Relaxed crystal structures

Au2Sc2SnS4 (P-3m1), relaxed in r2SCAN+rVV10:
{"group": "P-3m1", "cell": {"a": 3.728, "c": 15.661}, "sites": [["Au", "2d", "1/3", "2/3", 0.1148], ["Sc", "2d", "1/3", "2/3", 0.3243], ["Sn", "1a", 0, 0, 0], ["S", "2c", 0, 0, 0.2215], ["S", "2d", "1/3", "2/3", 0.5972]]}

Au2Sc2SnS4 (P3m1), relaxed in r2SCAN+rVV10:
{"group": "P3m1", "cell": {"a": 3.74, "c": 16.556}, "sites": [["Au", "1a", 0, 0, 0], ["S", "1a", 0, 0, 0.138], ["Sc", "1b", "1/3", "2/3", 0.222], ["S", "1c", "2/3", "1/3", 0.306], ["Au", "1c", "2/3", "1/3", 0.4526], ["Sn", "1a", 0, 0, 0.5569], ["S", "1b", "1/3", "2/3", 0.6909], ["Sc", "1c", "2/3", "1/3", 0.7795], ["S", "1a", 0, 0, 0.8617]]}

Au2Sc2SnS4 (Cm), relaxed in r2SCAN+rVV10:
{"group": "Cm", "cell": {"a": 12.468, "b": 3.745, "c": 63.447, "beta": 90.4}, "sites": [["S", "2a", 0.0665, 0, 0.0521], ["Sn", "2a", 0.4431, 0, 0.039], ["S", "2a", 0.7642, 0, 0.0776], ["Sc", "2a", 0.1396, 0, 0.0904], ["S", "2a", 0.5082, 0, 0.103], ["Sc", "2a", 0.8695, 0, 0.1134], ["S", "2a", 0.245, 0, 0.1239], ["S", "2a", 0.9447, 0, 0.1515], ["Sn", "2a", 0.5938, 0, 0.1545], ["S", "2a", 0.2487, 0, 0.1793], ["Sc", "2a", 0.8747, 0, 0.1895], ["S", "2a", 0.5212, 0, 0.1987], ["Sc", "2a", 0.1564, 0, 0.2143], ["S", "2a", 0.7818, 0, 0.225], ["S", "2a", 0.0679, 0, 0.2516], ["Sn", "2a", 0.4176, 0, 0.2565], ["S", "2a", 0.7653, 0, 0.2801], ["Sc", "2a", 0.1391, 0, 0.2899], ["S", "2a", 0.4944, 0, 0.2997], ["Sc", "2a", 0.8588, 0, 0.3153], ["S", "2a", 0.234, 0, 0.3257], ["S", "2a", 0.9505, 0, 0.3524], ["Sn", "2a", 0.6013, 0, 0.3572], ["S", "2a", 0.255, 0, 0.3809], ["Sc", "2a", 0.882, 0, 0.3907], ["S", "2a", 0.5273, 0, 0.4005], ["Sc", "2a", 0.164, 0, 0.4161], ["S", "2a", 0.7895, 0, 0.4265], ["S", "2a", 0.075, 0, 0.4532], ["Sn", "2a", 0.4245, 0, 0.4581], ["S", "2a", 0.7724, 0, 0.4817], ["Sc", "2a", 0.1462, 0, 0.4915], ["S", "2a", 0.5015, 0, 0.5013], ["Sc", "2a", 0.8659, 0, 0.5169], ["S", "2a", 0.2412, 0, 0.5273], ["S", "2a", -0.0425, 0, 0.5541], ["Sn", "2a", 0.6083, 0, 0.5589], ["S", "2a", 0.2621, 0, 0.5825], ["Sc", "2a", 0.889, 0, 0.5924], ["S", "2a", 0.5344, 0, 0.6021], ["Sc", "2a", 0.1711, 0, 0.6177], ["S", "2a", 0.7966, 0, 0.6281], ["S", "2a", 0.0822, 0, 0.6549], ["Sn", "2a", 0.4318, 0, 0.6597], ["S", "2a", 0.7795, 0, 0.6834], ["Sc", "2a", 0.1532, 0, 0.6932], ["S", "2a", 0.5085, 0, 0.7028], ["Sc", "2a", 0.8731, 0, 0.7185], ["S", "2a", 0.2484, 0, 0.7289], ["S", "2a", -0.0342, 0, 0.7555], ["Sn", "2a", 0.6176, 0, 0.7608], ["S", "2a", 0.2664, 0, 0.7848], ["Sc", "2a", 0.8972, 0, 0.7934], ["S", "2a", 0.5409, 0, 0.8039], ["Sc", "2a", 0.1738, 0, 0.8201], ["S", "2a", 0.8038, 0, 0.8284], ["Au", "2a", 0.2004, 0, 0.8656], ["Au", "2a", 0.5412, 0, 0.8613], ["Au", "2a", 0.8759, 0, 0.8642], ["Au", "2a", 0.3661, 0, 0.8984], ["Au", "2a", 0.7007, 0, 0.9003], ["Au", "2a", 0.0326, 0, 0.8975], ["Au", "2a", 0.2032, 0, 0.9348], ["Au", "2a", 0.5375, 0, 0.9323], ["Au", "2a", 0.8708, 0, 0.9328], ["Au", "2a", 0.3766, 0, 0.9667], ["Au", "2a", 0.7104, 0, 0.9697], ["Au", "2a", 0.043, 0, 0.9671], ["Au", "2a", 0.213, 0, 0.0059], ["Au", "2a", 0.5508, 0, 0.0016], ["Au", "2a", 0.8824, 0, 0.0014], ["Au", "2a", 0.768, 0, 0.0388]]}

Au2Sc2SnS4 (Pm), relaxed in r2SCAN+rVV10:
{"group": "Pm", "cell": {"a": 6.413, "b": 3.76, "c": 64.699, "beta": 89.89}, "sites": [["Sc", "1a", 0, 0, 0], ["Sc", "1b", 0.4842, 0.5, -0.0008], ["S", "1a", 0.6606, 0, 0.0224], ["S", "1b", 0.1599, 0.5, 0.0221], ["S", "1a", 0.3307, 0, 0.9775], ["S", "1b", 0.8243, 0.5, 0.9793], ["Sn", "1b", 0.8264, 0.5, 0.0503], ["Sc", "1a", 0.6726, 0, 0.1021], ["Sc", "1b", 0.1716, 0.5, 0.102], ["S", "1a", 0.3378, 0, 0.125], ["S", "1b", 0.8398, 0.5, 0.1241], ["S", "1a", 0.007, 0, 0.0796], ["S", "1b", 0.5044, 0.5, 0.0804], ["Sn", "1b", 0.5165, 0.5, 0.1529], ["Sc", "1a", 0.3581, 0, 0.2046], ["Sc", "1b", 0.8584, 0.5, 0.2045], ["S", "1a", 0.0238, 0, 0.2275], ["S", "1b", 0.5261, 0.5, 0.2266], ["S", "1a", 0.6932, 0, 0.1821], ["S", "1b", 0.1902, 0.5, 0.1829], ["Sn", "1b", 0.2032, 0.5, 0.2556], ["Sc", "1a", 0.0451, 0, 0.3072], ["Sc", "1b", 0.5454, 0.5, 0.3071], ["S", "1a", 0.7107, 0, 0.33], ["S", "1b", 0.2131, 0.5, 0.3291], ["S", "1a", 0.3801, 0, 0.2846], ["S", "1b", 0.8772, 0.5, 0.2855], ["Sn", "1b", 0.8899, 0.5, 0.3582], ["Sc", "1a", 0.7321, 0, 0.4097], ["Sc", "1b", 0.2323, 0.5, 0.4097], ["S", "1a", 0.3977, 0, 0.4326], ["S", "1b", -0.0999, 0.5, 0.4316], ["S", "1a", 0.0671, 0, 0.3871], ["S", "1b", 0.5642, 0.5, 0.388], ["Sn", "1b", 0.5768, 0.5, 0.4608], ["Sc", "1a", 0.4191, 0, 0.5123], ["Sc", "1b", -0.0807, 0.5, 0.5123], ["S", "1a", 0.0847, 0, 0.5351], ["S", "1b", 0.5871, 0.5, 0.5342], ["S", "1a", 0.7541, 0, 0.4897], ["S", "1b", 0.2512, 0.5, 0.4906], ["Sn", "1b", 0.2639, 0.5, 0.5634], ["Sc", "1a", 0.1039, 0, 0.6148], ["Sc", "1b", 0.6063, 0.5, 0.6149], ["S", "1a", 0.7704, 0, 0.6376], ["S", "1b", 0.2722, 0.5, 0.6368], ["S", "1a", 0.4396, 0, 0.5923], ["S", "1b", -0.0628, 0.5, 0.593], ["Sn", "1b", -0.0445, 0.5, 0.6659], ["Sc", "1a", 0.7643, 0, 0.7163], ["Sc", "1b", 0.2899, 0.5, 0.718], ["S", "1a", 0.4418, 0, 0.7398], ["S", "1b", -0.0579, 0.5, 0.7377], ["S", "1a", 0.1098, 0, 0.6952], ["S", "1b", 0.6086, 0.5, 0.6947], ["Sn", "1b", 0.8368, 0.5, 0.7751], ["Au", "1a", 0.5226, 0, 0.7796], ["Au", "1b", 0.2323, 0.5, 0.793], ["Au", "1a", 0.9273, 0, 0.8056], ["Au", "1b", 0.6027, 0.5, 0.8164], ["Au", "1a", 0.3036, 0, 0.8278], ["Au", "1b", -0.005, 0.5, 0.8387], ["Au", "1a", 0.6899, 0, 0.8492], ["Au", "1b", 0.3819, 0.5, 0.8609], ["Au", "1a", 0.0775, 0, 0.8721], ["Au", "1b", 0.7696, 0.5, 0.882], ["Au", "1a", 0.4582, 0, 0.8938], ["Au", "1b", 0.1583, 0.5, 0.9065], ["Au", "1a", 0.8483, 0, 0.9143], ["Au", "1b", 0.5511, 0.5, 0.9263], ["Au", "1a", 0.2683, 0, 0.9397], ["Au", "1b", 0.941, 0.5, 0.9449]]}

Au2Sc2SnS4 (Pm), relaxed in r2SCAN+rVV10:
{"group": "Pm", "cell": {"a": 6.701, "b": 3.744, "c": 8.029, "beta": 105.84}, "sites": [["Sn", "1b", 0.01, 0.5, 0.028], ["Au", "1a", 0.6862, 0, 0.016], ["Au", "1a", 0.288, 0, 1.0106], ["Sc", "1a", 0.1377, 0, 0.5398], ["Sc", "1b", 0.6267, 0.5, 0.5046], ["S", "1a", 0.7449, 0, 0.3274], ["S", "1b", 0.2375, 0.5, 0.3617], ["S", "1a", 0.5381, 0, 0.7049], ["S", "1b", 0.9972, 0.5, 0.689]]}

Sc2SnS4 (Cmc21), relaxed in r2SCAN+rVV10:
{"group": "Cmc2_1", "cell": {"a": 3.756, "b": 12.436, "c": 12.8}, "sites": [["Sc", "4a", 0, 0.1505, 0.072], ["Sc", "4a", 0, 0.1315, 0.4455], ["S", "4a", 0, 0.061, 0.2553], ["S", "4a", 0, 0.5139, -0.0073], ["S", "4a", 0, 0.2246, 0.622], ["S", "4a", 0, 0.242, 0.8964], ["Sn", "4a", 0, 0.4106, 0.2814]]}

Au2Sc2SnS4 (Cm), relaxed in r2SCAN+rVV10:
{"group": "Cm", "cell": {"a": 12.498, "b": 3.732, "c": 55.698, "beta": 90.11}, "sites": [["S", "2a", 0.0647, 0, 0.0595], ["Sn", "2a", 0.4471, 0, 0.0424], ["S", "2a", 0.7694, 0, 0.0873], ["Sc", "2a", 0.1456, 0, 0.1019], ["S", "2a", 0.5157, 0, 0.1186], ["Sc", "2a", 0.8727, 0, 0.1286], ["S", "2a", 0.2478, 0, 0.1403], ["S", "2a", 0.9415, 0, 0.1719], ["Sn", "2a", 0.5908, 0, 0.1716], ["S", "2a", 0.2402, 0, 0.2031], ["Sc", "2a", 0.8657, 0, 0.2154], ["S", "2a", 0.5085, 0, 0.2271], ["Sc", "2a", 0.1442, 0, 0.2428], ["S", "2a", 0.7701, 0, 0.2554], ["S", "2a", 0.0582, 0, 0.2858], ["Sn", "2a", 0.4076, 0, 0.2898], ["S", "2a", 0.7543, 0, 0.3181], ["Sc", "2a", 0.1279, 0, 0.3292], ["S", "2a", 0.4837, 0, 0.3408], ["Sc", "2a", 0.848, 0, 0.3577], ["S", "2a", 0.2231, 0, 0.3701], ["S", "2a", 0.9386, 0, 0.4006], ["Sn", "2a", 0.5892, 0, 0.405], ["S", "2a", 0.2457, 0, 0.4331], ["Sc", "2a", 0.8718, 0, 0.444], ["S", "2a", 0.5164, 0, 0.4543], ["Sc", "2a", 0.1482, 0, 0.4723], ["S", "2a", 0.7751, 0, 0.4856], ["S", "2a", 0.0665, 0, 0.514], ["Sc", "2a", 0.694, 0, 0.5281], ["S", "2a", 0.3239, 0, 0.5453], ["Sc", "2a", 0.9683, 0, 0.5555], ["S", "2a", 0.5939, 0, 0.5667], ["Sn", "2a", 0.2514, 0, 0.5975], ["S", "2a", 0.9011, 0, 0.5986], ["S", "2a", 0.6051, 0, 0.6295], ["Sc", "2a", 0.98, 0, 0.6422], ["S", "2a", 0.3388, 0, 0.6544], ["Sc", "2a", 0.702, 0, 0.6693], ["S", "2a", 0.0771, 0, 0.682], ["Sn", "2a", 0.4354, 0, 0.7163], ["S", "2a", 0.7859, 0, 0.7127], ["S", "2a", 0.0939, 0, 0.7449], ["Sc", "2a", 0.7194, 0, 0.7563], ["S", "2a", 0.3639, 0, 0.7658], ["Sc", "2a", 0.9949, 0, 0.7837], ["S", "2a", 0.6184, 0, 0.7979], ["Sn", "2a", 0.2943, 0, 0.8431], ["S", "2a", 0.9084, 0, 0.8248], ["Au", "2a", 0.6195, 0, 0.8428], ["Au", "2a", 0.0729, 0, 0.8803], ["Au", "2a", 0.4114, 0, 0.8839], ["Au", "2a", 0.7431, 0, 0.8852], ["Au", "2a", 0.2364, 0, 0.9254], ["Au", "2a", 0.5715, 0, 0.9209], ["Au", "2a", 0.9028, 0, 0.9232], ["Au", "2a", 0.4003, 0, 0.9618], ["Au", "2a", 0.732, 0, 0.9651], ["Au", "2a", 0.0658, 0, 0.9604], ["Au", "2a", 0.2274, 0, 0.0053], ["Au", "2a", 0.5658, 0, 0.0009], ["Au", "2a", 0.8988, 0, 0.0011], ["Au", "2a", 0.7702, 0, 0.0429]]}

Au2Sc2SnS4 (C2/m), relaxed in r2SCAN+rVV10:
{"group": "C2/m", "cell": {"a": 12.403, "b": 3.738, "c": 48.488, "beta": 92.07}, "sites": [["S", "4i", 0.035, 0, 0.1143], ["Sn", "4i", 0.6861, 0, 0.1097], ["S", "4i", 0.3359, 0, 0.0769], ["Sc", "4i", 0.9613, 0, 0.0645], ["S", "4i", 0.6036, 0, 0.0525], ["Sc", "4i", 0.2317, 0, 0.0319], ["S", "4i", 0.8578, 0, 0.0163], ["S", "4i", 0.1725, 0, 0.246], ["Sn", "4i", 0.5209, 0, 0.244], ["S", "4i", 0.8658, 0, 0.2095], ["Sc", "4i", 0.237, 0, 0.1962], ["S", "4i", 0.5915, 0, 0.1827], ["Sc", "4i", 0.9536, 0, 0.1639], ["S", "4i", 0.3254, 0, 0.1495], ["S", "4i", 0.0759, 0, 0.377], ["Sn", "4i", 0.7227, 0, 0.3774], ["S", "4i", 0.3598, 0, 0.3426], ["Sc", "4i", 0.985, 0, 0.3277], ["S", "4i", 0.6194, 0, 0.3107], ["Sc", "4i", 0.2575, 0, 0.2957], ["S", "4i", 0.8822, 0, 0.282], ["Au", "4i", 0.07, 0, 0.4293], ["Au", "4i", 0.7425, 0, 0.433], ["Au", "4i", 0.4052, 0, 0.4323], ["Au", "4i", 0.5794, 0, 0.475], ["Au", "4i", 0.9147, 0, 0.4786], ["Au", "4i", 0.2464, 0, 0.4779]]}

Au2Sc2SnS4 (Cm), relaxed in r2SCAN+rVV10:
{"group": "Cm", "cell": {"a": 12.44, "b": 3.744, "c": 64.18, "beta": 91.49}, "sites": [["S", "2a", 0.0706, 0, 0.052], ["Sn", "2a", 0.6969, 0, 0.0375], ["S", "2a", 0.7851, 0, 0.0774], ["Sc", "2a", 0.1595, 0, 0.0884], ["S", "2a", 0.5297, 0, 0.1045], ["Sc", "2a", 0.8858, 0, 0.1133], ["S", "2a", 0.2613, 0, 0.123], ["S", "2a", 0.9602, 0, 0.1512], ["Sn", "2a", 0.6102, 0, 0.1464], ["S", "2a", 0.2497, 0, 0.1779], ["Sc", "2a", 0.876, 0, 0.188], ["S", "2a", 0.5146, 0, 0.2036], ["Sc", "2a", 0.161, 0, 0.2132], ["S", "2a", 0.789, 0, 0.2229], ["S", "2a", 0.0963, 0, 0.2511], ["Sn", "2a", 0.4449, 0, 0.2462], ["S", "2a", 0.8143, 0, 0.2775], ["Sc", "2a", 0.1903, 0, 0.288], ["S", "2a", 0.5581, 0, 0.3036], ["Sc", "2a", 0.9129, 0, 0.3124], ["S", "2a", 0.2886, 0, 0.3228], ["S", "2a", 0.9896, 0, 0.3502], ["Sn", "2a", 0.6388, 0, 0.3473], ["S", "2a", 0.2965, 0, 0.3777], ["Sc", "2a", 0.9231, 0, 0.3877], ["S", "2a", 0.5655, 0, 0.3977], ["Sc", "2a", 0.1977, 0, 0.4108], ["S", "2a", 0.8279, 0, 0.4236], ["S", "2a", 0.9696, 0, 0.5222], ["Sn", "2a", 0.3184, 0, 0.5175], ["S", "2a", 0.6604, 0, 0.4941], ["Sc", "2a", 0.0332, 0, 0.4843], ["S", "2a", 0.3867, 0, 0.4758], ["Sc", "2a", 0.752, 0, 0.4595], ["S", "2a", 0.1236, 0, 0.4485], ["S", "2a", 0.8599, 0, 0.6222], ["Sn", "2a", 0.5102, 0, 0.6173], ["S", "2a", 0.1597, 0, 0.594], ["Sc", "2a", 0.7851, 0, 0.5843], ["S", "2a", 0.4288, 0, 0.5747], ["Sc", "2a", 0.0633, 0, 0.5592], ["S", "2a", 0.6868, 0, 0.549], ["S", "2a", 0.9944, 0, 0.7218], ["Sn", "2a", 0.3435, 0, 0.7173], ["S", "2a", 0.6873, 0, 0.6938], ["Sc", "2a", 0.0594, 0, 0.684], ["S", "2a", 0.4125, 0, 0.6746], ["Sc", "2a", 0.7748, 0, 0.6589], ["S", "2a", 0.148, 0, 0.6487], ["S", "2a", 0.8911, 0, 0.8205], ["Sn", "2a", 0.5366, 0, 0.8181], ["S", "2a", 0.1829, 0, 0.7943], ["Sc", "2a", 0.8078, 0, 0.7831], ["S", "2a", 0.4492, 0, 0.7729], ["Sc", "2a", 0.0836, 0, 0.7589], ["S", "2a", 0.7078, 0, 0.7486], ["Au", "2a", 0.8955, 0, 0.8597], ["Au", "2a", 0.5678, 0, 0.8603], ["Au", "2a", 0.2298, 0, 0.8602], ["Au", "2a", 0.4009, 0, 0.8937], ["Au", "2a", 0.7347, 0, 0.8943], ["Au", "2a", 0.0661, 0, 0.8944], ["Au", "2a", 0.8998, 0, 0.9286], ["Au", "2a", 0.5659, 0, 0.9286], ["Au", "2a", 0.2322, 0, 0.928], ["Au", "2a", 0.3973, 0, 0.9625], ["Au", "2a", 0.7302, 0, 0.9622], ["Au", "2a", 0.0641, 0, 0.9632], ["Au", "2a", 0.2225, 0, -0.004], ["Au", "2a", 0.5615, 0, 0.0007], ["Au", "2a", 0.8991, 0, -0.004], ["Au", "2a", 0.3743, 0, 0.0281]]}

Sc2SnS4 (P2/m), relaxed in r2SCAN+rVV10:
{"group": "P2/m", "cell": {"a": 6.381, "b": 3.748, "c": 6.947, "beta": 106.63}, "sites": [["Sc", "1a", 0, 0, 0], ["Sc", "1e", 0.5, 0.5, 0], ["Sn", "1f", 0, 0.5, 0.5], ["S", "2m", 0.2655, 0, 0.7781], ["S", "2n", 0.2347, 0.5, 0.2129]]}

Sc2SnS4 (C2/m), relaxed in r2SCAN+rVV10:
{"group": "C2/m", "cell": {"a": 12.518, "b": 3.732, "c": 14.52, "beta": 108.46}, "sites": [["S", "4i", 0.6634, 0, 0.3978], ["Sn", "4i", 0.3044, 0, 0.3903], ["S", "4i", 0.9287, 0, 0.2701], ["Sc", "4i", 0.5345, 0, 0.2224], ["S", "4i", 0.1671, 0, 0.1847], ["Sc", "4i", 0.7711, 0, 0.114], ["S", "4i", 0.3755, 0, 0.0558]]}

Au2Sc2SnS4 (Amm2), relaxed in r2SCAN+rVV10:
{"group": "Amm2", "cell": {"a": 3.761, "b": 65.779, "c": 6.443}, "sites": [["Au", "2a", 0, 0, 0], ["Au", "2b", 0.5, 0, 0.4486], ["Au", "4d", 0, 0.2144, 0.9327], ["Au", "4d", 0, 0.2447, 0.4778], ["Au", "4e", 0.5, 0.2303, 0.2011], ["Sc", "4d", 0, 0.0553, 0.6429], ["Sc", "4d", 0, 0.1576, 0.3244], ["Sc", "4e", 0.5, 0.0561, 0.1372], ["Sc", "4e", 0.5, 0.1561, 0.8332], ["Sn", "4e", 0.5, 0.1063, 0.4848], ["Sn", "4e", 0.5, 0.2164, 0.6187], ["S", "4d", 0, 0.0348, 0.9808], ["S", "4d", 0, 0.0781, 0.3115], ["S", "4d", 0, 0.1344, 0.6549], ["S", "4d", 0, 0.1775, 0.9865], ["S", "4e", 0.5, 0.0347, 0.469], ["S", "4e", 0.5, 0.0769, 0.8035], ["S", "4e", 0.5, 0.1358, 0.1695], ["S", "4e", 0.5, 0.1786, 0.5007]]}
